Relaxed structures from a DFT study of these cases:
- an O vacancy with added N near the interface of amorphous HfO2 on amorphous InGa3Zn2O8
- an O vacancy near the interface of amorphous HfO2 on amorphous InGa3Zn2O8

They can include metastable forms and reference structures, such as a clean host or a free molecule. Learned potentials proposed many of the starting structures, and made any amorphous part.

A periodic cell (Ga30Hf40In10NO159Zn20, charge +3, net moment 2 μB), relaxed in HSE06:
260
Lattice="11 0 0 0 11 0 0 0 25.96" pbc="T T T"
Ga 0.865 4.803 0.243
O 0.649 1.301 0.379
O 4.407 5.833 0.596
Ga 1.839 9.329 0.559
O 4.329 10.973 0.657
O 0.553 8.028 0.842
O 3.496 8.453 0.823
O 10.31 5.809 0.956
Zn 4.86 1.848 1.093
In 9.771 2.391 1.109
O 7.749 9.91 1.32
O 1.859 5.456 1.698
Zn 7.344 0.778 1.776
O 7.143 5.736 1.815
Zn 7.07 7.893 1.785
In 9.81 9.755 1.856
O 1.054 10.329 1.948
Ga 1.435 1.248 2.139
Ga 4.519 9.721 2.07
O 3.189 1.981 2.196
O 6.361 2.458 2.25
Ga 0.57 6.733 2.295
O 9.011 7.717 2.332
O 0.625 2.981 2.384
In 3.529 6.714 2.379
O 9.372 0.826 2.506
O 8.981 3.699 2.571
Ga 8.93 5.595 2.553
Zn 2.645 3.784 2.733
Zn 6.001 4.347 2.73
O 5.229 8.023 2.845
O 5.783 10.952 2.997
O 1.805 7.82 3.107
O 4.237 4.88 3.375
O 3.367 10.119 3.455
O 10.636 5.765 3.558
Zn 4.084 0.941 3.708
Ga 1.564 9.605 3.725
Zn 7.857 2.672 3.769
Ga 0.157 4.019 3.873
O 10.295 9.578 3.975
O 1.204 0.709 4.083
O 8.251 6.014 4.326
In 10.132 0.699 4.538
In 9.037 7.929 4.506
Ga 6.741 10.598 4.495
O 1.893 4.204 4.585
Ga 5.416 7.843 4.71
O 7.086 8.836 4.688
O 6.557 3.664 4.838
O 3.483 6.866 4.903
O 8.037 0.935 4.957
O 10.203 2.918 5.015
Ga 3.437 5.031 5.17
O 3.745 1.932 5.256
Ga 7.235 5.19 5.554
O 1.607 9.246 5.574
O 5.918 6.423 5.718
O 5.899 0.178 6.017
In 1.956 1.25 5.995
Zn 5.124 2.911 6.101
Ga 2.76 7.988 6.139
O 4.569 8.662 6.354
O 9.705 7.871 6.471
O 10.809 0.28 6.56
Zn 0.016 9.269 6.68
Ga 7.459 1.042 6.806
Ga 10.45 3.346 6.789
O 4.112 4.499 6.827
Ga 4.737 10.339 7.136
O 1.073 2.617 7.279
O 7.925 5.144 7.274
O 10.515 5.089 7.3
Zn 5.644 7.198 7.418
O 3.028 10.99 7.374
O 6.344 2.333 7.52
O 9.101 2.272 7.575
Ga 9.118 6.568 7.621
O 2.03 7.4 7.717
O 8.304 10.706 7.812
Ga 9.927 0.577 8.21
Zn 0.913 5.862 8.248
O 7.369 7.592 8.283
In 7.723 3.569 8.673
O 0.381 9.802 8.656
O 5.76 10.379 8.657
Ga 4.238 4.641 8.761
O 4.545 6.601 8.905
Ga 7.444 9.37 8.884
Ga 2.182 10.312 8.871
Zn 1.785 2.599 8.991
Zn 5.451 1.554 9.177
O 3.783 2.865 9.172
O 10.184 6.861 9.212
Ga 2.834 7.365 9.452
O 3.451 9.15 9.529
O 6.05 4.582 9.637
O 2.354 5.448 9.583
O 1.965 0.745 9.958
O 9.905 0.977 10.031
Ga 10.712 8.671 10
O 7.18 2.016 10.053
O 8.937 9.249 10.122
In 6.318 6.621 10.204
O 8.858 4.146 10.48
O 6.424 8.827 10.542
O 1.322 7.843 10.617
Ga 4.847 9.898 10.615
O 1.102 3.102 10.718
Ga 9.552 5.867 10.688
O 4.851 0.724 10.823
Ga 8.312 0.943 11.005
Zn 0.501 0.44 11.138
In 3.291 1.985 11.214
O 8.134 6.819 11.24
Ga 1.817 4.753 11.313
Zn 7.121 3.506 11.502
O 3.483 4.009 11.739
O 0.013 5.321 11.653
Ga 7.969 8.739 11.707
O 5.081 6.622 11.886
O 0.028 9.614 11.865
In 10.232 3.174 11.983
O 4.421 9.361 12.315
O 7.971 10.63 12.255
O 8.175 2.112 12.512
Ga 1.046 8.071 12.497
Ga 4.662 5.043 12.593
O 10.808 1.299 12.764
O 2.642 0.947 12.88
O 2.107 6.369 12.878
O 6.152 4.061 13.034
Zn 5.626 8.08 13.107
Zn 9.954 10.511 13.241
O 1.205 3.668 13.32
O 10.516 7.349 13.352
O 7.537 8.245 13.437
Zn 3.362 10.242 13.528
O 9.652 4.271 13.748
Hf 0.289 5.506 13.82
Hf 7.311 0.951 14.087
Hf 1.377 1.867 14.106
O 1.957 8.659 14.09
O 4.312 5.268 14.472
Zn 8.831 7.27 14.475
Hf 3.126 6.959 14.69
O 8.766 10.758 14.79
O 5.587 2.092 14.86
O 4.84 8.023 14.894
O 0.429 0.014 15.081
Hf 5.794 4.07 15.076
O 5.988 10.677 15.136
O 8.29 2.213 15.356
O 7.417 5.157 15.423
O 1.673 5.639 15.386
O 3.157 10.578 15.429
O 2.781 2.305 15.57
O 0.016 2.469 15.615
O 10.133 5.942 15.594
Hf 9.29 4.026 15.76
Hf 1.433 9.557 16.026
Hf 9.807 0.913 16.092
Hf 4.518 0.863 16.153
O 7.868 7.702 16.253
Hf 6.147 8.949 16.266
O 2.549 7.742 16.558
O 10.901 8.163 16.709
Hf 0.68 6.286 17.026
Hf 1.745 3.058 17.145
O 10.986 4.198 17.164
O 5.651 4.291 17.252
Hf 7.056 6.002 17.349
O 5.408 7.392 17.4
O 4.814 10.001 17.542
O 10.084 10.469 17.506
O 5.963 1.287 17.596
O 8.463 4.49 17.6
Hf 9.126 8.586 17.796
O 7.422 9.768 17.823
O 2.153 10.101 17.833
O 9.446 1.944 17.884
O 3.506 2.038 17.941
O 2.222 4.876 18.082
Hf 3.575 8.506 18.214
O 1.005 1.723 18.438
Hf 5.283 2.841 18.723
O 8.211 6.961 18.71
Hf 9.909 3.738 18.898
O 10.721 5.877 18.902
O 1.883 7.512 19.117
Hf 6.523 0.066 19.243
Hf 10.131 0.535 19.225
Hf 2.66 0.596 19.343
O 10.183 8.498 19.53
O 6.975 2.166 19.745
N 5.082 6.411 19.794
O 4.641 7.569 19.85
Hf 1.595 5.579 19.9
O 4.663 1.033 19.977
O 3.226 9.659 20.046
O 8.434 10.83 20.084
O 8.674 4.613 20.202
O 0.798 10.904 20.229
O 0.577 3.911 20.295
O 9.802 2.149 20.486
O 4.721 3.661 20.512
Hf 9.431 6.546 20.467
Hf 1 8.834 20.535
O 6.207 9.848 20.93
O 2.415 1.861 21.036
O 0.401 6.827 21.274
O 8.071 7.722 21.343
Hf 7.661 3.214 21.361
O 2.724 5.704 21.537
Hf 0.53 2.297 21.579
Hf 4.726 5.284 21.804
Hf 4.421 9.068 21.822
Hf 8.181 9.666 21.834
Hf 4.274 1.974 22.009
O 6.725 4.906 22.013
O 10.34 9.475 21.952
O 2.338 8.441 22.085
O 5.348 7.213 22.287
O 6.272 2.143 22.528
O 9.203 5.714 22.455
O 4.235 10.984 22.481
O 8.746 2.824 22.995
Hf 7.353 6.691 23.029
O 0.508 3.493 23.132
O 4.168 3.858 23.072
Hf 1.628 6.782 23.056
O 0.471 0.936 23.206
O 7.369 8.698 23.532
O 8.747 10.778 23.499
Hf 10.737 10.143 23.782
O 3.168 1.665 24.009
Hf 9.658 4.41 23.953
O 0.396 8.18 23.972
O 4.281 8.972 23.953
O 3.216 6.288 24.182
Hf 7.138 2.164 24.469
O 0.378 5.778 24.535
O 5.874 5.866 24.477
Hf 3.947 10.862 24.581
O 6.103 0.281 24.662
Hf 1.293 2.163 24.683
O 8.56 6.412 24.771
Hf 4.153 4.452 25.025
O 1.915 10.278 24.953
O 8.068 3.859 25.143
Hf 4.694 7.457 25.235
Hf 7.56 9.97 25.183
Hf 10.242 7.328 25.422
O 5.455 2.961 25.479
O 10.694 3.463 25.534
O 2.337 3.774 25.547
O 9.657 9.374 25.5
O 8.247 1.201 25.888
Zn 7.175 5.364 25.919
O 6.337 8.342 25.931

A periodic cell (Ga30Hf40In10NO159Zn20, charge +2, net moment 1 μB), relaxed in HSE06:
260
Lattice="11 0 0 0 11 0 0 0 25.96" pbc="T T T"
Ga 0.869 4.844 0.202
O 0.658 1.334 0.384
O 4.432 5.837 0.598
Ga 1.821 9.361 0.555
O 4.317 0.009 0.654
O 0.531 8.063 0.838
O 10.296 5.838 0.947
O 3.476 8.49 0.855
Zn 4.829 1.903 1.048
In 9.774 2.415 1.113
O 7.741 9.951 1.309
Zn 7.325 0.814 1.744
O 1.847 5.479 1.675
O 7.145 5.769 1.793
Zn 7.064 7.931 1.796
In 9.796 9.783 1.85
O 1.043 10.355 1.952
Ga 1.431 1.271 2.145
Ga 4.507 9.759 2.073
O 3.18 2.013 2.192
O 6.331 2.493 2.227
Ga 0.558 6.756 2.278
O 8.999 7.749 2.333
O 0.614 2.998 2.398
In 3.524 6.727 2.367
O 9.365 0.851 2.509
Ga 8.922 5.613 2.538
O 8.965 3.718 2.57
Zn 5.972 4.389 2.644
Zn 2.628 3.818 2.712
O 5.219 8.05 2.849
O 5.777 10.984 2.995
O 1.795 7.834 3.106
O 4.232 4.899 3.367
O 10.628 5.787 3.548
O 3.356 10.153 3.459
Zn 4.082 0.98 3.699
Zn 7.816 2.696 3.749
Ga 1.556 9.62 3.724
Ga 0.148 4.043 3.879
O 10.287 9.599 3.977
O 1.195 0.729 4.091
O 8.239 6.03 4.313
In 10.123 0.723 4.537
In 9.032 7.943 4.503
Ga 6.736 10.615 4.488
O 1.889 4.232 4.574
Ga 5.407 7.859 4.71
O 7.081 8.854 4.684
O 6.546 3.667 4.853
O 3.48 6.881 4.9
O 8.027 0.952 4.957
O 10.2 2.94 5.023
Ga 3.437 5.046 5.161
O 3.736 1.944 5.263
Ga 7.228 5.199 5.543
O 1.601 9.256 5.573
O 5.918 6.441 5.718
O 5.892 0.186 6.014
In 1.949 1.259 6.002
Zn 5.118 2.925 6.105
Ga 2.751 7.995 6.14
O 4.56 8.671 6.354
O 9.705 7.875 6.466
O 10.802 0.29 6.565
Zn 0.008 9.281 6.679
Ga 7.45 1.045 6.806
Ga 10.439 3.36 6.797
O 4.104 4.516 6.82
Ga 4.731 10.347 7.136
O 1.062 2.628 7.285
O 7.927 5.146 7.26
O 10.511 5.101 7.314
Zn 5.643 7.208 7.42
O 3.02 10.995 7.379
O 6.336 2.333 7.524
O 9.094 2.279 7.583
Ga 9.108 6.577 7.62
O 2.017 7.406 7.716
O 8.3 10.71 7.814
Ga 9.919 0.585 8.215
Zn 0.904 5.869 8.273
O 7.38 7.599 8.273
O 5.761 10.37 8.649
In 7.707 3.58 8.674
O 0.365 9.803 8.665
Ga 4.226 4.654 8.755
O 4.534 6.621 8.899
Ga 7.437 9.372 8.89
Ga 2.169 10.323 8.878
Zn 1.767 2.629 9.001
Zn 5.439 1.572 9.175
O 3.766 2.875 9.155
O 10.166 6.873 9.222
Ga 2.827 7.372 9.449
O 3.433 9.158 9.536
O 6.03 4.602 9.594
O 2.346 5.458 9.599
O 1.927 0.757 9.956
O 9.883 0.975 10.041
Ga 10.692 8.669 10.009
O 7.162 2.032 10.067
In 6.314 6.62 10.205
O 8.923 9.282 10.155
O 8.843 4.155 10.467
O 6.408 8.806 10.526
O 1.307 7.836 10.613
Ga 4.845 9.892 10.617
O 1.104 3.122 10.737
Ga 9.534 5.869 10.7
O 4.812 0.715 10.78
Ga 8.285 0.923 11.007
Zn 0.47 0.423 11.137
In 3.273 1.982 11.205
O 8.124 6.838 11.244
Ga 1.823 4.779 11.36
Zn 7.168 3.487 11.527
O 3.495 3.997 11.724
O 10.977 5.305 11.675
Ga 7.937 8.777 11.73
O 5.079 6.608 11.885
O 0.036 9.595 11.883
In 10.24 3.147 11.996
O 7.736 10.663 12.227
O 4.428 9.343 12.313
O 8.27 2.106 12.497
Ga 1.058 8.031 12.496
Ga 4.69 5.014 12.576
O 10.877 1.284 12.79
O 2.091 6.32 12.841
O 2.698 0.931 12.891
O 6.18 4.048 13.022
Zn 5.627 8.059 13.114
O 1.23 3.671 13.33
O 10.524 7.348 13.385
Zn 10.235 10.445 13.433
O 7.54 8.244 13.453
Zn 3.363 10.204 13.539
O 9.668 4.214 13.789
Hf 0.258 5.487 13.842
Hf 7.35 0.878 14.05
Hf 1.446 1.883 14.102
O 1.995 8.611 14.074
O 4.302 5.228 14.443
Zn 8.827 7.278 14.514
Hf 3.135 6.92 14.68
O 5.631 2.044 14.819
O 8.817 10.713 14.754
O 4.851 7.976 14.896
Hf 5.769 4.023 15.082
O 6.023 10.638 15.123
O 0.448 10.888 15.061
O 8.354 2.164 15.346
O 1.658 5.629 15.371
O 3.176 10.552 15.44
O 7.387 5.102 15.481
O 2.865 2.321 15.552
O 10.102 5.921 15.61
O 0.162 2.341 15.683
Hf 9.206 4.031 15.794
Hf 4.545 0.838 16.132
Hf 9.843 0.877 16.101
Hf 1.492 9.491 16.097
O 7.861 7.648 16.282
Hf 6.166 8.928 16.264
O 2.603 7.685 16.563
O 10.932 8.112 16.723
Hf 0.677 6.218 17.043
Hf 1.745 2.985 17.141
O 10.953 4.146 17.137
O 5.587 4.175 17.182
O 5.424 7.383 17.396
Hf 6.979 5.954 17.486
O 10.105 10.421 17.501
O 5.989 1.234 17.57
O 4.84 9.91 17.565
O 8.421 4.43 17.663
Hf 9.138 8.537 17.782
O 7.453 9.735 17.808
O 3.511 1.931 17.906
O 9.477 1.888 17.891
O 2.168 10.044 17.875
O 2.191 4.814 18.047
Hf 3.687 8.276 18.263
O 1.035 1.665 18.467
Hf 5.275 2.782 18.694
O 8.234 6.926 18.73
Hf 9.937 3.694 18.911
O 10.743 5.824 18.915
O 1.843 7.479 19.093
Hf 6.524 0.024 19.216
Hf 10.171 0.475 19.232
Hf 2.715 0.496 19.318
O 5.519 5.866 19.408
N 4.332 6.463 19.512
O 10.175 8.473 19.528
O 6.963 2.182 19.743
O 4.687 0.95 19.935
Hf 1.67 5.563 19.908
O 3.385 9.484 20.029
O 8.434 10.821 20.074
O 8.729 4.572 20.233
O 0.854 10.814 20.213
O 0.626 3.89 20.283
O 4.562 3.532 20.44
O 9.861 2.096 20.478
Hf 9.445 6.517 20.469
Hf 0.993 8.773 20.517
O 6.209 9.812 20.903
O 2.424 1.775 21.03
O 0.395 6.813 21.27
O 8.087 7.716 21.336
Hf 7.629 3.23 21.364
Hf 4.708 5.374 21.41
Hf 0.568 2.292 21.562
O 2.637 5.627 21.654
Hf 4.426 9.114 21.846
Hf 8.165 9.656 21.815
O 6.671 4.919 21.94
O 10.317 9.485 21.934
Hf 4.25 2.051 22.01
O 5.313 7.243 22.072
O 2.324 8.454 22.093
O 4.248 0.025 22.496
O 6.254 2.156 22.528
O 9.154 5.706 22.459
O 4.206 3.98 22.945
O 8.72 2.826 22.994
Hf 7.293 6.688 22.979
O 0.481 3.487 23.125
Hf 1.628 6.797 23.07
O 0.474 0.94 23.21
O 7.279 8.71 23.497
O 8.722 10.767 23.489
Hf 10.71 10.156 23.756
Hf 9.646 4.415 23.934
O 3.172 1.727 23.999
O 0.363 8.207 23.971
O 4.296 8.993 23.974
O 3.155 6.381 24.279
O 5.843 5.963 24.442
Hf 7.121 2.203 24.464
O 0.339 5.798 24.517
Hf 3.943 10.898 24.57
O 6.103 0.313 24.683
Hf 1.285 2.193 24.675
O 8.52 6.493 24.747
Hf 4.149 4.509 24.879
O 1.929 10.307 24.955
O 8.033 3.926 25.106
Hf 7.536 9.967 25.161
Hf 4.665 7.492 25.29
O 5.43 3.01 25.435
Hf 10.211 7.355 25.411
O 10.686 3.491 25.536
O 2.334 3.83 25.48
O 9.632 9.402 25.495
O 8.25 1.27 25.89
Zn 7.151 5.445 25.882
O 6.324 8.379 25.957

A periodic cell (Ga30Hf40In10NO159Zn20, charge +2, net moment 1 μB), relaxed in HSE06:
260
Lattice="11 0 0 0 11 0 0 0 25.96" pbc="T T T"
O 6.332 8.371 0.006
Ga 0.885 4.832 0.206
O 0.665 1.32 0.38
O 4.431 5.829 0.597
Ga 1.833 9.346 0.554
O 4.325 0.004 0.655
O 0.568 8.029 0.827
O 10.311 5.824 0.947
O 3.49 8.485 0.854
Zn 4.837 1.899 1.05
In 9.774 2.412 1.109
O 7.752 9.938 1.321
Zn 7.332 0.808 1.75
O 1.859 5.468 1.683
O 7.153 5.767 1.802
Zn 7.076 7.923 1.802
In 9.806 9.782 1.853
O 1.046 10.342 1.946
Ga 1.435 1.267 2.138
Ga 4.519 9.755 2.07
O 3.187 2.008 2.189
O 6.34 2.492 2.23
Ga 0.571 6.747 2.282
O 9.019 7.74 2.334
O 0.618 2.994 2.39
In 3.532 6.724 2.367
O 9.371 0.851 2.507
Ga 8.933 5.613 2.546
O 8.975 3.718 2.571
Zn 2.638 3.811 2.712
Zn 5.982 4.386 2.662
O 5.227 8.048 2.847
O 5.785 10.985 2.993
O 1.803 7.832 3.107
O 4.237 4.898 3.369
O 3.366 10.15 3.454
O 10.638 5.782 3.551
Zn 4.085 0.978 3.698
Ga 1.566 9.622 3.717
Zn 7.826 2.7 3.751
Ga 0.154 4.036 3.873
O 10.289 9.605 3.977
O 1.205 0.735 4.08
O 8.25 6.034 4.321
In 10.133 0.729 4.531
In 9.038 7.95 4.503
Ga 6.746 10.627 4.487
O 1.894 4.218 4.574
Ga 5.414 7.871 4.705
O 7.088 8.864 4.681
O 6.552 3.679 4.849
O 3.48 6.882 4.901
O 8.04 0.963 4.954
O 10.203 2.945 5.024
Ga 3.435 5.047 5.156
O 3.743 1.949 5.26
Ga 7.23 5.21 5.549
O 1.602 9.27 5.563
O 5.925 6.457 5.715
O 5.902 0.212 6.006
In 1.946 1.288 5.997
Zn 5.126 2.931 6.102
Ga 2.75 8.006 6.127
O 4.556 8.693 6.333
O 9.705 7.897 6.468
O 10.813 0.313 6.556
Zn 0.013 9.3 6.671
Ga 7.475 1.066 6.803
Ga 10.432 3.375 6.798
O 4.111 4.524 6.807
Ga 4.725 10.371 7.112
O 1.057 2.649 7.29
O 10.505 5.12 7.304
O 7.926 5.16 7.266
O 3.016 0.021 7.373
Zn 5.632 7.233 7.409
O 6.352 2.348 7.522
O 9.1 2.292 7.598
Ga 9.104 6.594 7.615
O 1.996 7.441 7.701
O 8.319 10.734 7.819
Ga 9.948 0.592 8.227
Zn 0.886 5.902 8.267
O 7.371 7.62 8.265
O 5.769 10.385 8.613
In 7.705 3.6 8.697
Ga 4.229 4.678 8.735
O 0.351 9.858 8.66
O 4.515 6.651 8.882
Ga 7.429 9.396 8.873
Ga 2.165 10.366 8.88
Zn 1.743 2.669 9.012
Zn 5.481 1.552 9.144
O 3.757 2.898 9.127
O 10.152 6.902 9.217
Ga 2.811 7.404 9.428
O 3.426 9.188 9.52
O 6.013 4.634 9.558
O 2.323 5.495 9.583
O 1.938 0.795 9.971
Ga 10.678 8.716 10.005
O 9.915 1.003 10.061
O 7.165 2.06 10.094
O 8.905 9.322 10.147
In 6.321 6.641 10.171
O 8.815 4.181 10.49
O 6.39 8.83 10.513
O 1.296 7.886 10.59
Ga 4.827 9.899 10.619
O 4.833 0.717 10.738
O 1.083 3.169 10.746
Ga 9.516 5.89 10.693
Ga 8.3 0.93 10.988
In 3.342 2.042 11.139
Zn 0.504 0.481 11.191
O 8.117 6.876 11.236
Ga 1.811 4.844 11.35
Zn 7.215 3.49 11.612
O 3.481 4.054 11.684
O 10.959 5.348 11.669
Ga 7.914 8.806 11.718
O 5.118 6.615 11.866
O 0.025 9.643 11.854
In 10.293 3.127 12.03
O 7.715 10.693 12.213
O 4.386 9.355 12.309
O 8.367 2.096 12.494
Ga 4.722 5.018 12.54
Ga 1.059 8.092 12.477
O 2.051 6.385 12.803
O 2.877 1.062 12.885
O 0.045 1.309 12.916
O 6.086 3.926 13.059
Zn 5.605 8.073 13.095
O 1.245 3.768 13.349
O 10.518 7.434 13.385
O 7.513 8.285 13.443
Zn 10.227 10.459 13.435
Zn 3.362 10.267 13.543
O 9.64 4.236 13.752
Hf 0.195 5.549 13.812
Hf 7.372 0.902 14.042
Hf 1.704 2.045 14.115
O 2.026 8.671 14.052
O 4.214 5.271 14.357
Zn 8.852 7.442 14.529
Hf 3.092 6.947 14.638
O 8.74 10.713 14.776
O 5.725 1.998 14.891
O 4.825 7.979 14.873
O 0.196 10.539 15.117
O 5.988 10.6 15.072
Hf 5.477 3.949 15.163
O 8.497 2.178 15.309
O 1.587 5.699 15.319
O 2.953 10.848 15.38
O 3.129 2.699 15.541
O 7.14 5.044 15.498
O 9.997 5.963 15.568
Hf 8.97 4.145 15.705
O 0.571 1.962 15.805
Hf 9.887 0.836 16.096
Hf 1.48 9.455 16.099
Hf 4.596 0.757 16.155
Hf 6.142 8.894 16.215
O 7.85 7.67 16.282
O 2.59 7.686 16.542
O 10.897 8.082 16.788
O 10.886 4.055 16.972
Hf 0.577 6.165 16.994
Hf 1.802 2.95 17.165
O 5.456 4.109 17.234
O 4.688 9.878 17.327
O 5.375 7.388 17.401
O 5.986 1.159 17.634
O 8.358 4.42 17.643
Hf 6.868 5.924 17.562
O 9.98 10.411 17.563
Hf 9.073 8.526 17.814
O 3.489 1.834 17.901
O 9.506 1.865 17.886
O 7.333 9.68 17.897
O 2.139 10.009 17.905
O 2.106 4.816 18.016
Hf 3.651 8.293 18.242
O 1.044 1.684 18.588
Hf 5.253 2.725 18.744
O 8.18 6.899 18.744
Hf 9.917 3.678 18.834
O 10.699 5.777 18.866
O 1.864 7.471 19.133
Hf 10.2 0.495 19.247
Hf 6.587 0.036 19.315
Hf 2.707 0.465 19.354
N 5.551 5.798 19.406
O 4.354 6.423 19.485
O 10.133 8.402 19.557
O 6.97 2.172 19.771
Hf 1.62 5.546 19.891
O 4.692 0.938 19.973
O 3.517 9.469 19.992
O 8.476 10.812 20.128
O 8.707 4.538 20.184
O 0.858 10.754 20.227
O 0.587 3.888 20.28
O 4.483 3.501 20.442
O 9.826 2.101 20.497
Hf 9.409 6.468 20.456
Hf 0.926 8.727 20.532
O 6.251 9.818 20.974
O 2.413 1.738 21.07
O 0.369 6.753 21.269
Hf 7.685 3.209 21.381
Hf 4.741 5.355 21.394
O 8.094 7.682 21.36
Hf 0.558 2.3 21.561
O 2.67 5.648 21.586
Hf 4.445 9.098 21.85
Hf 8.199 9.622 21.856
Hf 4.253 2.037 22.026
O 6.677 4.875 21.974
O 10.338 9.441 21.965
O 5.334 7.224 22.067
O 2.325 8.433 22.059
O 9.139 5.635 22.438
O 4.242 0.004 22.503
O 6.269 2.138 22.525
O 4.222 3.969 22.945
O 8.737 2.796 23.034
Hf 7.304 6.651 22.99
O 0.497 3.486 23.127
Hf 1.65 6.774 23.053
O 0.474 0.935 23.213
O 7.32 8.673 23.532
O 8.753 10.743 23.513
Hf 10.749 10.141 23.781
O 3.186 1.713 24.014
Hf 9.649 4.407 23.96
O 0.398 8.184 23.976
O 4.298 8.971 23.976
O 3.175 6.362 24.258
Hf 7.127 2.183 24.466
O 0.357 5.781 24.512
O 5.862 5.949 24.458
Hf 3.953 10.879 24.572
O 6.112 0.288 24.677
Hf 1.294 2.183 24.672
O 8.559 6.435 24.737
Hf 4.161 4.495 24.877
O 1.926 10.291 24.95
O 8.047 3.893 25.143
Hf 7.555 9.958 25.176
Hf 4.68 7.477 25.295
O 5.439 2.996 25.435
Hf 10.237 7.336 25.411
O 10.703 3.478 25.541
O 2.347 3.82 25.482
O 9.662 9.382 25.514
O 8.251 1.239 25.894
Zn 7.164 5.419 25.897
